Relaxed structures: amorphous Al30Hf26Y25Sr19 oxide

A learned potential made each cell by melting and quenching, and DFT then relaxed it at 0 K.

A cell of the glass, with its volume free (Al12Hf10O60Sr7Y10), relaxed in r2SCAN+rVV10:
99
Lattice="11.1485 0 0 0 11.1485 0 0 0 11.1485" pbc="T T T"
O 6.089 2.645 0.034
Hf 2.013 2.058 0.147
Y 4.037 9.263 0.234
O 10.884 9.811 0.236
O 5.369 11.013 0.183
Y 10.954 4.36 0.593
O 2.23 11.029 0.564
Sr 9.43 0.648 0.705
Y 9.507 7.949 0.834
O 6.901 5.046 0.916
O 9.088 3.086 1.046
O 5.863 7.843 0.982
O 3.676 2.767 1.153
Al 1.264 7.057 1.159
Hf 5.043 4.282 1.349
O 2.434 8.32 1.296
Hf 6.792 9.724 1.424
Hf 5.519 1.364 1.615
O 0.935 2.722 1.694
O 9.736 5.836 1.805
Hf 0.972 9.883 1.792
O 1.306 5.511 1.912
O 7.247 0.438 2.085
O 0.156 8.012 2.28
O 8.304 8.942 2.39
O 4.89 9.673 2.446
O 10.828 0.088 2.664
O 6.02 3.045 2.675
O 4.175 5.208 2.857
Y 2.333 3.872 3.006
Sr 8.072 4.275 2.965
O 4.321 1.051 3.19
Sr 5.402 7.351 3.434
Al 3.788 10.594 3.478
O 2.007 10.662 3.468
Y 10.839 6.164 3.633
Al 0.798 0.818 3.862
O 7.301 6.192 4.124
O 1.723 2.232 4.376
Sr 8.891 10.328 4.397
O 1.342 5.048 4.63
O 9.824 4.382 4.702
Sr 5.636 1.976 4.978
O 3.99 9.801 5
O 6.814 0.003 5.241
O 10.815 0.855 5.237
O 9.748 7.47 5.153
Al 7.981 7.08 5.427
O 6.863 8.416 5.676
Y 0.471 3.35 5.82
O 1.505 8.21 5.76
O 7.171 3.509 5.885
Al 8.716 4.262 6.047
Sr 2.721 6.144 6.216
Al 2.704 9.459 6.203
Al 10.998 7.997 6.302
Hf 5.723 9.974 6.325
O 10.397 9.659 6.51
Al 0.131 0.198 6.79
O 4.468 0.711 6.827
O 8.132 5.84 6.761
O 1.848 10.795 7.035
O 2.373 3.786 7.089
O 3.998 8.635 7.079
O 9.778 3.539 7.249
O 0.728 1.819 7.533
Hf 2.941 1.798 7.527
Y 6.1 4.62 7.463
O 11.038 6.765 7.656
O 4.648 6.106 7.84
O 4.639 3.122 8.167
Al 9.854 9.596 8.213
O 6.486 10.247 8.163
O 10.165 0.182 8.314
O 8.576 8.456 8.397
Al 3.989 7.756 8.578
Y 9.149 6.063 8.709
O 2.435 6.694 8.718
Hf 10.199 2.288 8.844
O 0.202 8.948 8.883
Al 0.873 7.351 9.106
Sr 5.763 1.116 9.202
Y 3.238 4.644 9.155
O 7.139 4.945 9.313
Al 7.145 9.069 9.253
O 2.885 1.299 9.431
O 5.615 8.049 9.495
O 2.991 9.05 9.546
O 8.331 1.924 9.579
Y 1.357 10.615 9.643
O 9.787 4.175 9.83
O 0.178 1.532 10.378
O 1.688 3.834 10.414
O 8.269 6.947 10.501
Hf 7.864 3.544 10.731
Hf 6.327 6.474 10.708
O 0.368 6.82 10.749
O 4.547 5.414 10.818
O 7.791 9.664 10.818

A cell of the glass, with its volume free (Al12Hf10O61Sr8Y10), relaxed in r2SCAN+rVV10:
101
Lattice="11.1411 0 0 0 11.1411 0 0 0 11.1411" pbc="T T T"
O 0.531 4.286 0.013
O 3.936 1.354 0.091
O 7.583 8.93 0.076
O 6.705 3.844 0.415
O 9.224 5.425 0.36
Al 5.151 2.784 0.489
O 8.759 0.503 0.581
Y 1.964 2.465 0.739
Al 7.492 5.394 0.7
O 3.854 3.968 0.846
O 0.569 0.726 0.875
Sr 9.435 7.91 1.242
Hf 10.683 4.635 1.728
O 2.15 6.913 1.843
O 5.736 1.891 1.943
O 9.534 3.091 1.936
Sr 6.923 10.785 1.943
Sr 1.752 10.082 2.177
O 4.309 10.445 2.168
O 7.566 5.966 2.326
Y 10.054 0.881 2.354
O 1.216 3.777 2.423
Y 3.617 5.218 2.604
O 2.454 1.317 2.66
O 9.935 9.758 2.856
Sr 7.35 3.305 3.093
O 10.759 6.293 3.113
Hf 4.345 1.201 3.241
O 7.289 8.742 3.331
Al 1.33 6.962 3.392
O 8.113 0.936 3.622
O 5.099 6.539 3.683
O 4.121 3.403 3.76
Hf 7.007 6.821 4.042
Sr 4.533 8.897 4.116
Al 8.811 9.31 4.107
Y 1.696 2.683 4.23
O 2.123 5.599 4.191
O 5.628 0.004 4.311
O 11 1.395 4.336
O 1.683 8.443 4.329
O 7.955 5.139 4.812
O 9.019 7.723 4.914
O 3.409 1.399 5.128
O 10.53 4.008 5.108
Hf 9.964 5.913 5.151
Hf 7.169 0.696 5.426
O 6.463 2.635 5.434
Al 10.302 2.375 5.601
O 8.543 10.152 5.662
Al 1.909 5.587 5.916
Y 4.465 3.346 5.959
O 6.544 7.685 6.026
O 2.245 3.899 6.149
O 0.471 6.609 6.063
O 8.805 1.85 6.343
O 3.675 9.077 6.437
Hf 1.697 8.446 6.522
O 2.967 6.709 6.631
Y 7.709 3.999 6.719
Y 3.561 0.066 6.801
O 0.312 1.97 6.887
O 1.348 10.441 6.892
O 5.913 0.121 6.992
O 9.019 6.02 6.986
Hf 8.292 8.226 6.977
Y 10.298 11.055 7.004
O 5.649 4.771 7.3
Y 4.816 7.313 7.421
O 10.255 8.761 7.397
O 3.533 2.249 7.69
Hf 1.632 3.023 7.924
O 7.789 9.78 8.247
O 1.437 8.243 8.595
Al 6.089 10.504 8.573
O 10.088 4.079 8.733
O 1.665 4.835 8.698
Al 9.023 5.689 8.766
O 7.957 7.238 8.81
O 7.666 4.512 8.944
Al 10.869 8.147 8.945
O 9.89 0.481 9.027
O 4.152 11.138 8.966
O 4.39 6.22 9.23
O 5.516 8.817 9.205
Al 3.833 1.709 9.424
Hf 5.718 4.801 9.433
O 10.544 6.506 9.43
O 1.994 1.972 9.618
Al 0.187 4.93 9.578
O 5.09 2.939 9.748
Sr 1.07 10.779 9.87
Al 6.833 7.896 10.022
O 6.647 0.117 10.08
Hf 8.625 10.483 10.125
O 10.277 9.127 10.294
Sr 8.876 2.693 10.434
Sr 2.534 7.032 10.479
O 6.464 6.353 10.797
O 2.6 9.405 11.139
Y 4.454 10.319 11.057

A cell of the glass, with its volume free (Al12Hf11O63Sr8Y10), relaxed in r2SCAN+rVV10:
104
Lattice="11.3116 0 0 0 11.3116 0 0 0 11.3116" pbc="T T T"
Y 9.546 1.118 0.018
O 8.953 10.208 0.028
O 3.328 5.67 0.072
O 5.225 3.917 0.196
O 0.238 11.201 0.166
O 9.005 7.089 0.365
O 0.053 2.625 0.508
O 8.61 3.152 0.462
Al 10.747 6.94 0.511
Y 5.408 6.162 0.581
Hf 3.713 9.528 0.711
Hf 3.352 3.894 1.084
Al 0.028 4.263 1.15
O 5.529 10.384 1.362
O 6.443 1.78 1.64
Y 10.436 9.689 1.574
O 3.086 11.17 1.759
O 1.606 4.418 1.907
O 6.403 7.841 1.92
O 6.985 5.282 2.113
Hf 8.162 7.032 2.145
O 9.639 0.676 2.235
Hf 4.804 0.867 2.217
Sr 1.221 1.371 2.247
O 10.993 7.22 2.241
O 3.1 8.475 2.164
O 10.29 4.648 2.526
O 3.641 2.432 2.597
O 4.232 5.05 2.707
O 8.73 8.925 2.775
Sr 8.409 3.043 2.941
Sr 2.223 6.522 3.065
Y 6.732 9.653 3.243
Al 5.841 5.018 3.423
Al 10.46 6.087 3.539
O 0.295 10.525 3.491
O 5.226 11.295 3.947
O 8.783 6.344 4.003
Hf 9.91 0.158 4.172
O 6.228 3.51 4.235
Sr 2.708 10.034 4.171
O 1.319 2.813 4.298
Y 3.296 3.448 4.517
O 7.982 11.03 4.556
O 9.988 2.008 4.82
O 5.723 6.066 4.805
O 0.183 6.558 4.853
O 6.668 8.811 5.265
O 3.565 1.351 5.365
O 3.806 8.142 5.449
Al 0.131 2.678 5.525
O 2.458 5.453 5.462
Al 5.234 0.717 5.571
Y 7.631 6.723 5.858
Al 6.157 3.609 6.001
O 10.094 10.537 6.017
Al 0.823 5.582 6.175
Hf 4.207 6.218 6.264
O 6.24 1.903 6.374
O 4.504 4.122 6.398
O 11.172 4.138 6.448
Al 5.133 8.93 6.397
Hf 8.075 10.043 6.353
Sr 0.124 8.585 6.53
O 5.69 10.677 6.648
Al 2.482 0.995 6.726
O 0.813 1.54 6.692
O 8.911 8.257 6.809
O 2.394 10.546 6.781
O 7.169 4.733 6.901
O 5.856 7.337 7.057
O 0.563 6.362 7.744
O 8.294 0.008 7.871
Y 10.629 0.324 7.906
O 4.222 8.983 8.038
O 3.652 1.299 8.06
O 3.816 6.227 8.251
Y 6.369 0.97 8.417
Y 10.811 4.384 8.702
Al 7.309 4.788 8.692
O 11.06 9.633 8.744
Hf 3.337 10.647 8.742
O 8.93 5.384 8.861
Sr 3.998 3.821 8.976
Hf 5.405 7.61 9.029
O 6.607 3.182 9.133
O 1.426 0.227 9.217
O 1.54 3.654 9.199
O 7.007 8.784 9.177
O 10.519 2.045 9.319
Sr 9.235 7.947 9.304
O 6.273 5.877 9.703
Sr 1.973 6.81 9.782
O 4.997 11.017 9.821
Hf 1.18 2 10.199
Al 0.698 9.992 10.228
O 2.46 9.498 10.343
O 7.37 0.953 10.448
O 4.859 8.156 10.923
Y 6.856 10.113 10.886
O 11.304 5.456 11.099
O 0.125 8.396 11.111
Hf 6.835 2.744 11.219
O 2.851 2.302 11.265

A cell of the glass, with its volume free (Al12Hf10O60Sr7Y10), relaxed in r2SCAN+rVV10:
99
Lattice="11.1354 0 0 0 11.1354 0 0 0 11.1354" pbc="T T T"
O 7.341 7.959 0.001
O 10.188 2.353 0.087
Sr 4.711 8.589 0.133
Sr 5.345 1.56 0.162
O 1.795 2.29 0.182
Hf 2.837 4.093 0.219
O 9.843 9.414 0.323
O 7.311 2.884 0.801
O 8.602 5.505 0.823
O 6.044 10.513 0.802
O 0.776 4.448 1.019
Al 8.821 2.074 1.239
Al 0.304 2.736 1.322
O 3.041 0.134 1.361
O 3.312 5.619 1.405
O 6.131 5.657 1.587
O 8.451 0.401 1.713
O 0.967 9.262 1.714
Hf 7.65 7.143 1.849
O 3.909 3.04 1.867
Hf 10.116 9.152 2.321
O 9.824 2.97 2.428
O 10.061 7.183 2.429
O 5.976 8.183 2.427
Al 2.407 9.956 2.399
Sr 1.526 6.722 2.472
O 3.396 8.568 2.49
Hf 4.706 4.804 2.637
O 1.151 2.114 2.797
O 8.211 8.948 2.758
Y 6.71 10.599 2.898
Hf 3.275 1.483 3.06
Y 9.771 4.976 3.135
Al 4.671 7.918 3.462
O 5.071 0.919 3.703
O 7.82 6.041 3.669
O 2.259 10.947 3.821
O 0.674 4.873 3.895
O 4.159 6.27 3.959
Al 1.241 3.276 4.149
O 5.64 3.839 4.189
O 10.703 9.504 4.253
O 2.896 2.744 4.593
Y 0.5 0.334 5.005
O 1.707 7.578 5.016
Sr 8.271 8.066 5.121
O 4.945 8.419 5.125
O 7.084 10.144 5.123
O 8.951 4.077 5.176
Hf 7.073 4.837 5.195
O 9.395 0.904 5.327
O 0.271 2.592 5.475
Al 0.388 8.565 5.565
Y 5.122 2.117 5.737
Al 9.666 2.575 5.792
Hf 3.439 7.223 5.869
Al 8.198 11.038 6.146
O 10.34 7.581 6.423
O 0.937 9.996 6.447
O 7.321 6.296 6.455
O 6.959 0.95 6.839
O 6.575 3.67 6.825
Y 5.49 9.723 6.927
O 4.184 0.265 7.074
O 3.427 5.699 7.075
O 8.896 9.82 7.196
O 3.828 2.961 7.251
Sr 1.593 3.692 7.345
O 3.455 8.554 7.348
O 9.311 2.731 7.492
Y 8.939 5.181 7.715
Al 9.787 8.464 7.873
O 1.832 1.359 8.083
Al 3.73 1.504 8.289
Y 2.201 10.214 8.257
Hf 7.398 2.232 8.375
Y 4.797 4.526 8.485
O 10.912 5.093 8.588
O 8.767 7.271 8.746
Sr 1.802 6.774 8.771
O 0.098 8.839 8.78
O 5.483 2.218 8.941
O 6.338 9.01 8.869
Sr 10.612 1.26 9.165
O 7.977 4.065 9.387
Al 7.13 7.533 9.397
O 2.693 4.624 9.48
O 6.183 6.064 9.537
O 8.136 0.863 9.606
O 3.614 0.537 9.807
O 2.543 8.755 10.11
O 0.969 10.923 10.33
Y 10.441 5.222 10.714
Hf 0.607 8.924 10.747
O 4.915 4.024 10.802
Y 7.869 10.229 10.856
Al 2.31 0.663 10.953
Hf 6.881 4.633 11.049
O 0.544 6.929 10.953

A cell of the glass, with its volume free (Al12Hf11O63Sr8Y10), relaxed in r2SCAN+rVV10:
104
Lattice="11.2728 0 0 0 11.2728 0 0 0 11.2728" pbc="T T T"
Hf 0.034 5.636 0.105
Sr 9.234 8.334 0.124
Al 1.251 2.545 0.276
Al 5.151 11.256 0.274
Hf 6.046 5.188 0.416
O 7.198 3.568 0.549
O 4.971 7.081 0.613
O 2.832 3.033 0.828
O 4.191 9.864 0.814
Y 9.367 3.33 1.299
O 0.135 2.009 1.513
O 10.87 7.336 1.582
O 7.315 8.946 1.578
O 6.165 0.276 1.7
O 10.156 10.046 1.678
Hf 8.056 10.807 1.778
O 11.06 4.798 1.937
O 1.5 10.68 1.896
O 2.265 8.159 2.011
O 8.716 1.458 2.248
Sr 4.866 2.376 2.263
O 5.676 5.008 2.41
Hf 0.405 9.02 2.467
Sr 2.35 5.162 2.728
Hf 3.311 9.84 2.676
Sr 6.056 7.454 2.842
Y 1.295 1.273 3.249
O 8.543 4.309 3.2
Y 9.857 6.092 3.443
O 3.535 0.289 3.717
O 2.541 2.964 3.666
O 8.673 10.774 3.911
Al 9.015 1.299 3.956
O 10.555 8.54 4.118
O 4.567 8.914 4.104
Hf 6.772 4.523 4.177
O 1.791 9.693 4.267
O 5.483 3.002 4.442
O 7.817 6.642 4.389
O 10.675 1.529 4.499
O 2.533 6.773 4.724
Al 9.561 9.706 4.998
O 7.838 1.775 5.106
O 5.269 5.79 5.072
O 10.989 6.08 5.25
Sr 6.44 10.801 5.289
Y 3.637 2.354 5.422
Al 2.95 10.685 5.445
Y 0.999 8.02 5.55
Hf 4.173 7.394 5.605
O 1.803 0.808 5.676
O 8.277 9.076 5.943
Al 7.737 7.405 6.011
O 7.187 4.336 6.16
O 4.352 0.247 6.275
O 10.588 10.415 6.262
Hf 11.18 1.003 6.403
O 6.089 7.917 6.542
O 2.952 9.096 6.586
O 3.48 4.013 6.723
Al 10.484 6.097 6.926
Hf 7.667 2.481 6.987
Hf 5.317 4.73 7.03
O 8.799 6.541 7.132
O 9.638 1.919 7.327
O 4.095 6.543 7.449
O 0.099 7.579 7.47
O 7.072 0.579 7.6
O 5.728 2.809 7.725
O 10.96 4.767 7.938
O 0.681 1.749 8.162
Al 5.682 7.43 8.233
Sr 8.561 10.069 8.303
Y 4.965 0.792 8.371
Al 3.099 9.226 8.399
Sr 2.222 4.875 8.574
O 6.22 5.744 8.551
O 8.332 3.557 8.68
O 2.962 10.959 8.665
Hf 10.349 3.13 9.037
O 7.246 8.125 9.05
Al 2.022 1.115 9.084
O 3.232 2.388 9.101
Al 0.167 8.257 9.097
Y 8.348 5.781 9.232
O 4.516 8.452 9.205
O 1.888 8.408 9.374
O 10.645 9.715 9.664
O 10.596 6.98 9.982
O 5.897 10.751 10.053
Sr 7.392 1.762 10.31
O 0.739 3.758 10.366
O 9.787 1.891 10.524
O 4.625 4.476 10.502
Al 3.852 2.953 10.647
O 1.423 1.004 10.689
O 9.685 4.595 10.666
Y 6.196 8.635 10.862
O 4.888 1.62 11.043
O 8.467 10.842 11.119
O 7.505 6.497 11.225
Y 3.052 7.796 11.222
Y 10.779 0.1 11.258
O 1.97 5.991 11.262

A cell of the glass, with its volume free (Al12Hf10O60Sr7Y10), relaxed in r2SCAN+rVV10:
99
Lattice="11.0648 0 0 0 11.0648 0 0 0 11.0648" pbc="T T T"
O 1.197 5.907 0.026
Al 5.122 8.053 0.105
O 7.5 4.939 0.157
Hf 3.09 5.189 0.221
O 4.9 4.124 0.56
Hf 1.169 1.685 0.695
O 5.416 1.041 0.82
O 8.024 11.045 0.794
O 0.982 8.593 0.931
O 2.105 3.547 1.286
O 4.962 9.164 1.427
Hf 0.781 6.732 1.813
Y 4.087 2.519 1.863
O 9.787 6.958 1.859
O 2.595 0.776 1.989
O 7.523 2.794 2.012
Hf 6.695 4.747 1.985
O 2.932 6.261 2.033
O 5.801 6.702 2.07
Sr 10.018 10.219 2.145
Hf 6.898 0.882 2.238
O 0.21 2.103 2.506
Sr 2.787 9.408 2.501
Al 5.896 8.495 2.791
Al 1.194 3.577 2.974
O 0.36 5.095 3.016
O 5.042 4.482 3.145
Al 4.332 6.206 3.12
O 5.439 1.818 3.445
O 7.526 8.192 3.428
O 7.995 5.202 3.522
O 8.465 0.476 3.576
O 1.192 7.674 3.603
Hf 9.055 6.921 3.707
O 0.757 10.34 3.75
O 6.059 10.321 3.651
O 2.765 3.047 3.757
O 4.522 8.001 3.82
Sr 9.19 2.869 4.006
Y 1.691 1.075 4.112
O 9.8 8.825 4.285
Al 5.004 0.458 4.409
Al 0.465 8.893 4.625
O 3.447 10.823 4.726
O 0.488 3.128 4.862
O 3.848 5.883 4.88
Y 7.965 9.862 4.964
Y 4.422 3.695 5.123
Sr 1.24 5.859 5.192
O 9.881 6.569 5.69
Hf 4.661 7.552 5.789
O 4.922 1.491 5.879
O 6.541 7.762 6.233
O 1.072 8.53 6.23
O 8.283 2.765 6.426
Al 1.323 2.933 6.372
O 1.951 1.298 6.474
O 7.332 0.181 6.629
O 2.599 4.117 6.578
Hf 3.587 0.106 6.874
O 5.725 3.937 6.95
O 4.175 9.191 6.866
Sr 7.976 5.389 6.983
O 9.256 9.335 7.042
Hf 6.404 2.04 7.321
Hf 10.555 7.82 7.393
O 0.163 2.887 7.64
O 4.042 6.677 7.552
Al 9.465 2.657 7.721
Al 2.888 5.353 7.819
O 1.393 6.338 7.791
Al 8.51 10.72 7.825
O 4.963 0.689 8.211
O 9.539 0.97 8.352
Y 2.607 8.377 8.401
Y 6.154 8.424 8.399
O 2.494 10.595 8.465
O 9.664 6.657 8.701
O 8.996 3.946 8.773
Y 0.796 0.96 8.875
O 6.855 6.433 8.89
O 0.488 8.808 8.978
O 7.496 10.114 9.105
O 6.551 2.599 9.201
O 3.245 4.56 9.323
Sr 0.141 4.727 9.319
Y 5.71 4.633 9.547
O 4.454 9.041 9.759
Y 4.28 0.238 10.197
O 2.552 1.54 10.281
O 10.999 2.513 10.435
Y 8.46 6.735 10.491
O 4.378 6.586 10.625
Al 0.11 9.244 10.626
Sr 8.477 2.513 10.691
Al 7.934 9.728 10.741
O 6.876 8.294 10.829
O 9.461 8.889 10.863
O 0.315 10.984 10.928
